Relaxed structures from a DFT study of W on Ru's site at the prismatic ⟨a⟩ edge dislocation in Ru (P63/mmc)

They can include metastable forms and reference structures, such as a clean host or a free molecule. Learned potentials proposed many of the starting structures, and made any amorphous part.

The defect in the dipole's cell (Ru647W), relaxed in PBEsol with the first 422 atoms held:
648
Lattice="36.5623 0 0 1.2785 27.9945 0 0 0 8.4954" pbc="T T T"
Ru 24.765 1.202 0.001
Ru 27.54 1.221 0.001
Ru 21.99 1.262 0.001
Ru 30.333 1.317 0.001
Ru 19.19 1.385 0.001
Ru 33.139 1.44 0.001
Ru 16.396 1.511 0.001
Ru 13.59 1.647 0.001
Ru 35.95 1.571 0.001
Ru 2.203 1.706 0.001
Ru 5.069 1.844 0.001
Ru 10.767 1.772 0.001
Ru 7.897 1.909 0.001
Ru 26.142 3.534 0.001
Ru 20.654 3.629 0.001
Ru 23.401 3.554 0.001
Ru 28.887 3.576 0.001
Ru 17.89 3.741 0.001
Ru 31.65 3.666 0.001
Ru 34.426 3.784 0.001
Ru 0.657 3.914 0.001
Ru 15.121 3.865 0.001
Ru 12.313 3.998 0.001
Ru 3.474 4.056 0.001
Ru 9.509 4.143 0.001
Ru 6.395 4.243 0.001
Ru 22.066 5.915 0.001
Ru 24.777 5.869 0.001
Ru 27.488 5.876 0.001
Ru 30.207 5.932 0.001
Ru 19.352 6 0.001
Ru 32.933 6.026 0.001
Ru 16.627 6.112 0.001
Ru 35.669 6.143 0.001
Ru 13.882 6.231 0.001
Ru 1.887 6.271 0.001
Ru 4.671 6.44 0
Ru 8.126 6.424 0.002
Ru 11.076 6.373 0.001
Ru 20.774 8.295 0.001
Ru 18.115 8.397 0.001
Ru 34.137 8.417 0.001
Ru 15.479 8.521 0.001
Ru 36.764 8.554 0.001
Ru 2.775 8.739 0.001
Ru 12.884 8.674 0.001
Ru 5.314 8.927 0
Ru 10.343 8.872 0.001
Ru 7.816 8.973 0
Ru 16.89 10.828 0.001
Ru 1.378 11.002 0.001
Ru 14.286 10.968 0.001
Ru 11.699 11.111 0
Ru 3.963 11.15 0
Ru 9.12 11.232 0
Ru 6.54 11.268 0
Ru 15.657 13.281 0.001
Ru 2.6 13.446 0.001
Ru 13.059 13.422 0.001
Ru 10.453 13.534 0
Ru 5.211 13.555 0
Ru 7.834 13.588 0
Ru 14.404 15.726 0.001
Ru 3.868 15.844 0.001
Ru 11.784 15.834 0.001
Ru 6.508 15.903 0
Ru 9.151 15.898 0
Ru 15.769 18.034 0.001
Ru 2.503 18.141 0.001
Ru 13.133 18.141 0.001
Ru 5.159 18.216 0.001
Ru 7.822 18.243 0
Ru 10.483 18.217 0.001
Ru 17.189 20.329 0.001
Ru 1.092 20.422 0.001
Ru 14.523 20.439 0.001
Ru 3.776 20.514 0.001
Ru 11.845 20.524 0.001
Ru 6.469 20.566 0.001
Ru 9.158 20.57 0.001
Ru 15.982 22.708 0.001
Ru 2.343 22.786 0.001
Ru 13.249 22.813 0.001
Ru 5.077 22.868 0.001
Ru 7.804 22.904 0.001
Ru 10.526 22.884 0.001
Ru 20.261 24.809 0.001
Ru 17.467 24.945 0.001
Ru 34.643 24.894 0.001
Ru 37.432 25.022 0.001
Ru 3.651 25.136 0.001
Ru 14.694 25.067 0.001
Ru 6.417 25.216 0.001
Ru 9.171 25.229 0.001
Ru 11.925 25.176 0.001
Ru 21.782 27.03 0.001
Ru 30.282 26.962 0.001
Ru 33.114 27.098 0.001
Ru 18.981 27.157 0.001
Ru 35.924 27.229 0.001
Ru 16.175 27.292 0.001
Ru 2.173 27.36 0.001
Ru 13.38 27.418 0.001
Ru 4.981 27.483 0.001
Ru 10.567 27.534 0.001
Ru 7.786 27.562 0.001
Ru 26.152 0.435 2.125
Ru 23.372 0.461 2.125
Ru 28.958 0.516 2.125
Ru 20.559 0.578 2.125
Ru 31.766 0.639 2.125
Ru 17.763 0.703 2.125
Ru 14.957 0.839 2.125
Ru 34.579 0.771 2.125
Ru 0.827 0.902 2.125
Ru 3.659 1.037 2.125
Ru 12.157 0.965 2.125
Ru 6.496 1.134 2.125
Ru 9.307 1.102 2.125
Ru 22.014 2.82 2.125
Ru 24.768 2.768 2.125
Ru 27.522 2.782 2.125
Ru 19.245 2.928 2.125
Ru 30.288 2.863 2.125
Ru 16.472 3.05 2.125
Ru 33.07 2.978 2.125
Ru 35.86 3.106 2.125
Ru 2.108 3.243 2.125
Ru 13.678 3.187 2.125
Ru 10.872 3.315 2.124
Ru 4.968 3.399 2.125
Ru 7.934 3.515 2.124
Ru 23.413 5.112 2.125
Ru 26.134 5.093 2.125
Ru 28.861 5.13 2.125
Ru 20.689 5.183 2.125
Ru 31.595 5.213 2.125
Ru 17.957 5.288 2.125
Ru 34.339 5.323 2.125
Ru 0.541 5.446 2.125
Ru 15.217 5.404 2.125
Ru 12.43 5.527 2.125
Ru 3.346 5.568 2.125
Ru 6.318 5.638 2.125
Ru 9.603 5.611 2.124
Ru 22.092 7.472 2.125
Ru 19.414 7.556 2.125
Ru 16.748 7.666 2.125
Ru 35.508 7.695 2.125
Ru 1.57 7.84 2.125
Ru 14.112 7.795 2.125
Ru 4.108 8.04 2.125
Ru 6.596 8.019 2.122
Ru 11.534 7.96 2.124
Ru 9.025 8.075 2.125
Ru 18.169 9.961 2.125
Ru 15.552 10.085 2.125
Ru 36.681 10.11 2.125
Ru 12.957 10.219 2.124
Ru 2.706 10.267 2.124
Ru 5.28 10.43 2.124
Ru 10.38 10.374 2.124
Ru 7.823 10.495 2.124
Ru 16.926 12.399 2.125
Ru 14.328 12.541 2.125
Ru 1.331 12.571 2.125
Ru 3.927 12.704 2.124
Ru 11.735 12.678 2.124
Ru 6.529 12.803 2.124
Ru 9.135 12.777 2.124
Ru 15.679 14.852 2.125
Ru 2.579 14.997 2.124
Ru 13.073 14.981 2.124
Ru 5.198 15.096 2.124
Ru 7.83 15.126 2.124
Ru 10.457 15.081 2.124
Ru 14.427 17.294 2.125
Ru 3.847 17.399 2.124
Ru 11.796 17.395 2.124
Ru 6.497 17.454 2.124
Ru 9.149 17.451 2.124
Ru 15.822 19.598 2.125
Ru 2.46 19.695 2.125
Ru 13.163 19.7 2.124
Ru 5.136 19.769 2.124
Ru 7.815 19.795 2.124
Ru 10.493 19.772 2.124
Ru 17.312 21.883 2.125
Ru 1.005 21.973 2.125
Ru 14.585 21.995 2.125
Ru 3.73 22.066 2.125
Ru 6.45 22.121 2.124
Ru 9.16 22.127 2.124
Ru 11.872 22.081 2.124
Ru 18.818 24.131 2.125
Ru 36.076 24.216 2.125
Ru 2.289 24.333 2.125
Ru 16.049 24.255 2.125
Ru 5.052 24.422 2.124
Ru 10.537 24.442 2.125
Ru 13.284 24.367 2.125
Ru 7.796 24.463 2.124
Ru 20.35 26.348 2.125
Ru 34.553 26.429 2.125
Ru 17.544 26.485 2.125
Ru 14.748 26.611 2.125
Ru 37.363 26.559 2.125
Ru 3.606 26.682 2.125
Ru 11.949 26.733 2.125
Ru 6.4 26.777 2.125
Ru 9.174 26.795 2.124
Ru 24.765 1.202 4.249
Ru 27.54 1.221 4.249
Ru 21.99 1.262 4.249
Ru 30.333 1.317 4.249
Ru 19.19 1.385 4.249
Ru 33.139 1.44 4.249
Ru 16.396 1.511 4.249
Ru 13.59 1.647 4.249
Ru 35.95 1.571 4.249
Ru 2.203 1.706 4.249
Ru 5.069 1.844 4.248
Ru 10.767 1.772 4.249
Ru 7.897 1.909 4.248
Ru 26.142 3.534 4.249
Ru 20.654 3.629 4.249
Ru 23.401 3.554 4.249
Ru 28.887 3.576 4.249
Ru 17.89 3.741 4.249
Ru 31.65 3.666 4.249
Ru 34.426 3.784 4.249
Ru 0.657 3.914 4.249
Ru 15.121 3.864 4.249
Ru 12.313 3.998 4.249
Ru 3.474 4.056 4.248
Ru 9.509 4.143 4.249
Ru 6.395 4.243 4.249
Ru 22.066 5.915 4.249
Ru 24.777 5.869 4.249
Ru 27.488 5.876 4.249
Ru 30.207 5.932 4.249
Ru 19.352 6 4.249
Ru 32.933 6.026 4.249
Ru 16.627 6.112 4.249
Ru 35.669 6.143 4.249
Ru 13.882 6.231 4.248
Ru 1.887 6.271 4.248
Ru 4.671 6.439 4.248
Ru 8.126 6.424 4.25
Ru 11.076 6.373 4.249
Ru 20.774 8.295 4.249
Ru 18.115 8.397 4.249
Ru 34.137 8.417 4.249
Ru 15.479 8.521 4.249
Ru 36.764 8.554 4.249
Ru 2.775 8.739 4.248
Ru 12.884 8.674 4.248
Ru 5.314 8.927 4.248
Ru 10.343 8.872 4.249
Ru 7.816 8.973 4.247
Ru 16.89 10.828 4.249
Ru 1.378 11.002 4.248
Ru 14.286 10.968 4.249
Ru 11.699 11.111 4.248
Ru 3.963 11.15 4.248
Ru 9.12 11.232 4.248
Ru 6.54 11.268 4.248
Ru 15.657 13.281 4.249
Ru 2.6 13.446 4.248
Ru 13.059 13.422 4.248
Ru 10.453 13.534 4.248
Ru 5.211 13.555 4.248
Ru 7.834 13.588 4.248
Ru 14.404 15.726 4.248
Ru 3.868 15.844 4.248
Ru 11.784 15.834 4.248
Ru 6.508 15.903 4.248
Ru 9.151 15.898 4.248
Ru 15.769 18.034 4.249
Ru 2.503 18.141 4.248
Ru 13.133 18.141 4.248
Ru 5.159 18.216 4.248
Ru 7.822 18.243 4.248
Ru 10.483 18.217 4.248
Ru 17.189 20.329 4.249
Ru 1.092 20.422 4.249
Ru 14.523 20.439 4.248
Ru 3.776 20.514 4.248
Ru 11.845 20.524 4.248
Ru 6.469 20.566 4.248
Ru 9.158 20.57 4.248
Ru 15.982 22.708 4.249
Ru 2.343 22.786 4.249
Ru 13.249 22.813 4.248
Ru 5.077 22.868 4.248
Ru 7.804 22.904 4.248
Ru 10.526 22.884 4.248
Ru 20.261 24.809 4.249
Ru 17.467 24.945 4.249
Ru 34.643 24.894 4.249
Ru 37.432 25.022 4.249
Ru 3.651 25.136 4.249
Ru 14.694 25.067 4.249
Ru 6.417 25.216 4.248
Ru 9.171 25.229 4.248
Ru 11.925 25.176 4.248
Ru 21.782 27.03 4.249
Ru 30.282 26.962 4.249
Ru 33.114 27.098 4.249
Ru 18.981 27.157 4.249
Ru 35.924 27.229 4.249
Ru 16.175 27.292 4.249
Ru 2.173 27.36 4.249
Ru 13.38 27.418 4.249
Ru 4.981 27.483 4.249
Ru 10.567 27.534 4.248
Ru 7.786 27.562 4.248
Ru 26.152 0.435 6.373
Ru 23.372 0.461 6.373
Ru 28.958 0.516 6.373
Ru 20.559 0.578 6.373
Ru 31.766 0.639 6.373
Ru 17.763 0.703 6.373
Ru 14.957 0.839 6.372
Ru 34.579 0.771 6.373
Ru 0.827 0.902 6.372
Ru 3.659 1.037 6.372
Ru 12.157 0.965 6.373
Ru 6.496 1.134 6.372
Ru 9.307 1.102 6.372
Ru 22.014 2.82 6.373
Ru 24.768 2.768 6.373
Ru 27.522 2.782 6.373
Ru 19.245 2.928 6.373
Ru 30.288 2.863 6.373
Ru 16.472 3.05 6.373
Ru 33.07 2.978 6.373
Ru 35.86 3.106 6.372
Ru 2.108 3.243 6.372
Ru 13.678 3.187 6.373
Ru 10.872 3.315 6.372
Ru 4.968 3.399 6.372
Ru 7.934 3.515 6.372
Ru 23.413 5.112 6.373
Ru 26.134 5.093 6.373
Ru 28.861 5.13 6.373
Ru 20.689 5.183 6.373
Ru 31.595 5.213 6.373
Ru 17.957 5.288 6.373
Ru 34.339 5.323 6.372
Ru 0.541 5.446 6.372
Ru 15.217 5.404 6.373
Ru 12.43 5.527 6.373
Ru 3.346 5.568 6.373
Ru 6.318 5.638 6.373
Ru 9.602 5.611 6.372
Ru 22.092 7.472 6.373
Ru 19.414 7.556 6.373
Ru 16.748 7.666 6.373
Ru 35.508 7.695 6.373
Ru 1.57 7.84 6.373
Ru 14.112 7.795 6.372
Ru 4.108 8.04 6.372
Ru 6.596 8.019 6.37
Ru 11.534 7.96 6.372
Ru 9.025 8.075 6.372
Ru 18.169 9.961 6.373
Ru 15.552 10.085 6.372
Ru 36.681 10.11 6.372
Ru 12.957 10.219 6.372
Ru 2.706 10.267 6.372
Ru 5.28 10.43 6.371
Ru 10.38 10.374 6.372
Ru 7.823 10.495 6.371
Ru 16.926 12.399 6.372
Ru 14.328 12.541 6.372
Ru 1.331 12.571 6.372
Ru 3.927 12.704 6.372
Ru 11.735 12.678 6.372
Ru 6.529 12.803 6.371
Ru 9.135 12.777 6.371
Ru 15.679 14.852 6.372
Ru 2.579 14.997 6.372
Ru 13.073 14.981 6.372
Ru 5.198 15.096 6.371
Ru 7.83 15.126 6.372
Ru 10.457 15.081 6.371
Ru 14.427 17.294 6.372
Ru 3.847 17.399 6.372
Ru 11.796 17.395 6.372
Ru 6.497 17.454 6.372
Ru 9.149 17.451 6.372
Ru 15.822 19.598 6.372
Ru 2.46 19.695 6.372
Ru 13.163 19.7 6.372
Ru 5.136 19.769 6.372
Ru 7.815 19.795 6.372
Ru 10.493 19.772 6.372
Ru 17.312 21.883 6.372
Ru 1.005 21.973 6.372
Ru 14.585 21.995 6.372
Ru 3.73 22.066 6.372
Ru 6.45 22.121 6.372
Ru 9.16 22.127 6.372
Ru 11.872 22.081 6.372
Ru 18.818 24.131 6.372
Ru 36.076 24.216 6.373
Ru 2.289 24.333 6.372
Ru 16.049 24.255 6.372
Ru 5.052 24.422 6.372
Ru 10.537 24.442 6.372
Ru 13.284 24.367 6.372
Ru 7.796 24.463 6.372
Ru 20.35 26.348 6.372
Ru 34.553 26.429 6.373
Ru 17.544 26.485 6.372
Ru 14.748 26.611 6.372
Ru 37.363 26.559 6.372
Ru 3.606 26.682 6.372
Ru 11.949 26.733 6.372
Ru 6.4 26.777 6.372
Ru 9.174 26.795 6.372
Ru 23.445 8.224 0.002
Ru 26.123 8.2 0.001
Ru 28.802 8.228 0.001
Ru 31.477 8.305 0.002
Ru 24.787 10.541 0
Ru 27.44 10.544 0.002
Ru 22.141 10.599 0.001
Ru 30.089 10.597 0.001
Ru 19.509 10.7 0.001
Ru 32.725 10.706 0.001
Ru 35.343 10.843 0.001
Ru 23.477 12.912 0.002
Ru 26.104 12.868 0.001
Ru 28.738 12.901 0.001
Ru 20.862 13.012 0.002
Ru 31.356 13.003 0.002
Ru 18.256 13.142 0.001
Ru 33.964 13.142 0.001
Ru 36.562 13.297 0.001
Ru 24.799 15.218 0.002
Ru 22.196 15.314 0.002
Ru 30.007 15.299 0.001
Ru 19.605 15.45 0.001
Ru 32.605 15.431 0.002
Ru 17.009 15.595 0.001
Ru 35.2 15.591 0
Ru 1.246 15.732 0.001
Ru 23.545 17.617 0.002
Ru 31.231 17.738 0.002
Ru 20.97 17.773 0
Ru 18.382 17.908 0.002
Ru 33.819 17.892 0
Ru 36.429 18.025 0.001
Ru 24.895 19.938 0.003
Ru 22.39 20.027 0.001
Ru 27.327 19.971 0.003
Ru 29.824 19.969 0.004
Ru 19.819 20.199 0.001
Ru 32.365 20.162 0.001
Ru 34.992 20.305 0.001
Ru 24.351 22.396 0.001
Ru 27.653 22.355 0.001
Ru 30.601 22.437 0.001
Ru 21.512 22.467 0.001
Ru 18.723 22.591 0.001
Ru 33.402 22.554 0.001
Ru 36.163 22.677 0.001
Ru 26.026 24.477 0.002
Ru 28.979 24.608 0
Ru 23.066 24.679 0.001
Ru 31.837 24.758 0.002
Ru 24.634 26.891 0.001
Ru 27.445 26.865 0.001
Ru 24.78 7.426 2.125
Ru 27.47 7.43 2.125
Ru 30.161 7.485 2.125
Ru 32.847 7.575 2.125
Ru 23.454 9.78 2.125
Ru 26.114 9.751 2.125
Ru 28.779 9.779 2.125
Ru 20.803 9.852 2.125
Ru 31.432 9.861 2.125
Ru 34.069 9.974 2.125
Ru 24.782 12.089 2.125
Ru 27.429 12.095 2.125
Ru 30.069 12.148 2.125
Ru 22.149 12.159 2.125
Ru 19.532 12.267 2.125
Ru 32.692 12.268 2.125
Ru 35.298 12.41 2.125
Ru 26.088 14.402 2.126
Ru 28.736 14.438 2.126
Ru 23.479 14.458 2.125
Ru 20.872 14.568 2.125
Ru 31.336 14.556 2.125
Ru 18.276 14.711 2.125
Ru 33.937 14.703 2.125
Ru 36.534 14.86 2.125
W 27.391 16.726 2.126
Ru 24.796 16.751 2.126
Ru 29.983 16.847 2.126
Ru 22.224 16.881 2.125
Ru 19.647 17.024 2.125
Ru 32.564 17.002 2.125
Ru 17.043 17.165 2.125
Ru 35.153 17.158 2.125
Ru 1.213 17.294 2.125
Ru 26.102 19.047 2.126
Ru 23.577 19.113 2.125
Ru 28.614 19.094 2.126
Ru 21.041 19.316 2.125
Ru 31.162 19.263 2.125
Ru 33.735 19.448 2.125
Ru 18.454 19.472 2.125
Ru 36.362 19.583 2.125
Ru 22.873 21.617 2.125
Ru 25.862 21.602 2.124
Ru 29.28 21.573 2.126
Ru 32.057 21.732 2.125
Ru 20.059 21.764 2.125
Ru 34.834 21.857 2.125
Ru 27.573 23.76 2.125
Ru 24.434 23.853 2.124
Ru 30.467 23.948 2.125
Ru 21.628 23.993 2.125
Ru 33.287 24.086 2.125
Ru 26.047 26.086 2.125
Ru 23.174 26.223 2.125
Ru 28.874 26.16 2.125
Ru 31.74 26.296 2.125
Ru 23.445 8.224 4.249
Ru 26.122 8.2 4.25
Ru 28.802 8.228 4.249
Ru 31.477 8.305 4.249
Ru 24.787 10.541 4.25
Ru 27.44 10.545 4.249
Ru 22.141 10.599 4.25
Ru 30.089 10.597 4.25
Ru 19.509 10.7 4.249
Ru 32.725 10.706 4.25
Ru 35.343 10.843 4.249
Ru 23.477 12.912 4.249
Ru 26.104 12.868 4.25
Ru 20.862 13.012 4.249
Ru 31.356 13.003 4.249
Ru 18.256 13.142 4.249
Ru 33.964 13.142 4.249
Ru 36.562 13.297 4.249
Ru 24.799 15.218 4.25
Ru 22.196 15.314 4.249
Ru 30.006 15.299 4.249
Ru 19.605 15.45 4.25
Ru 32.605 15.431 4.249
Ru 17.009 15.595 4.248
Ru 35.2 15.591 4.25
Ru 1.246 15.732 4.248
Ru 23.545 17.617 4.249
Ru 31.231 17.738 4.249
Ru 18.382 17.908 4.249
Ru 33.819 17.892 4.25
Ru 36.429 18.025 4.248
Ru 24.895 19.938 4.247
Ru 22.39 20.027 4.25
Ru 29.824 19.969 4.246
Ru 19.819 20.199 4.25
Ru 32.365 20.162 4.249
Ru 34.992 20.305 4.249
Ru 24.352 22.397 4.25
Ru 27.652 22.355 4.248
Ru 30.602 22.437 4.249
Ru 21.512 22.467 4.249
Ru 18.723 22.591 4.249
Ru 33.402 22.554 4.249
Ru 36.163 22.677 4.249
Ru 26.025 24.478 4.249
Ru 28.98 24.608 4.25
Ru 23.066 24.679 4.249
Ru 31.837 24.758 4.248
Ru 24.635 26.891 4.249
Ru 27.445 26.865 4.249
Ru 28.738 12.901 4.25
Ru 27.404 15.19 4.261
Ru 26.098 17.512 4.259
Ru 28.658 17.583 4.26
Ru 20.97 17.774 4.25
Ru 27.327 19.971 4.251
Ru 24.779 7.426 6.373
Ru 27.47 7.431 6.373
Ru 30.162 7.484 6.373
Ru 32.846 7.576 6.372
Ru 23.453 9.778 6.373
Ru 26.115 9.755 6.373
Ru 28.778 9.782 6.373
Ru 20.803 9.853 6.373
Ru 31.433 9.859 6.373
Ru 34.069 9.974 6.373
Ru 24.783 12.096 6.373
Ru 27.429 12.095 6.373
Ru 22.151 12.16 6.373
Ru 30.069 12.154 6.373
Ru 19.532 12.267 6.373
Ru 32.69 12.269 6.373
Ru 35.298 12.409 6.372
Ru 26.091 14.409 6.373
Ru 28.733 14.447 6.373
Ru 23.479 14.458 6.373
Ru 20.874 14.569 6.373
Ru 31.336 14.554 6.373
Ru 18.276 14.711 6.373
Ru 33.935 14.704 6.373
Ru 36.534 14.86 6.373
Ru 27.389 16.74 6.373
Ru 24.805 16.752 6.373
Ru 29.974 16.845 6.373
Ru 22.229 16.88 6.373
Ru 19.645 17.024 6.373
Ru 32.558 17 6.373
Ru 17.044 17.166 6.373
Ru 35.155 17.158 6.373
Ru 1.212 17.295 6.372
Ru 26.108 19.038 6.373
Ru 23.584 19.116 6.373
Ru 28.615 19.088 6.374
Ru 21.045 19.315 6.373
Ru 31.156 19.265 6.373
Ru 33.732 19.447 6.373
Ru 18.454 19.472 6.373
Ru 36.362 19.582 6.373
Ru 22.872 21.617 6.372
Ru 25.846 21.591 6.373
Ru 29.28 21.565 6.373
Ru 32.056 21.73 6.373
Ru 20.058 21.764 6.373
Ru 34.834 21.857 6.373
Ru 27.57 23.758 6.372
Ru 24.435 23.852 6.372
Ru 30.47 23.949 6.373
Ru 21.627 23.994 6.372
Ru 33.286 24.087 6.373
Ru 26.047 26.085 6.373
Ru 23.174 26.222 6.373
Ru 28.874 26.159 6.373
Ru 31.74 26.295 6.373
Ru 27.404 15.19 8.485
Ru 26.098 17.512 8.489
Ru 28.658 17.583 8.487
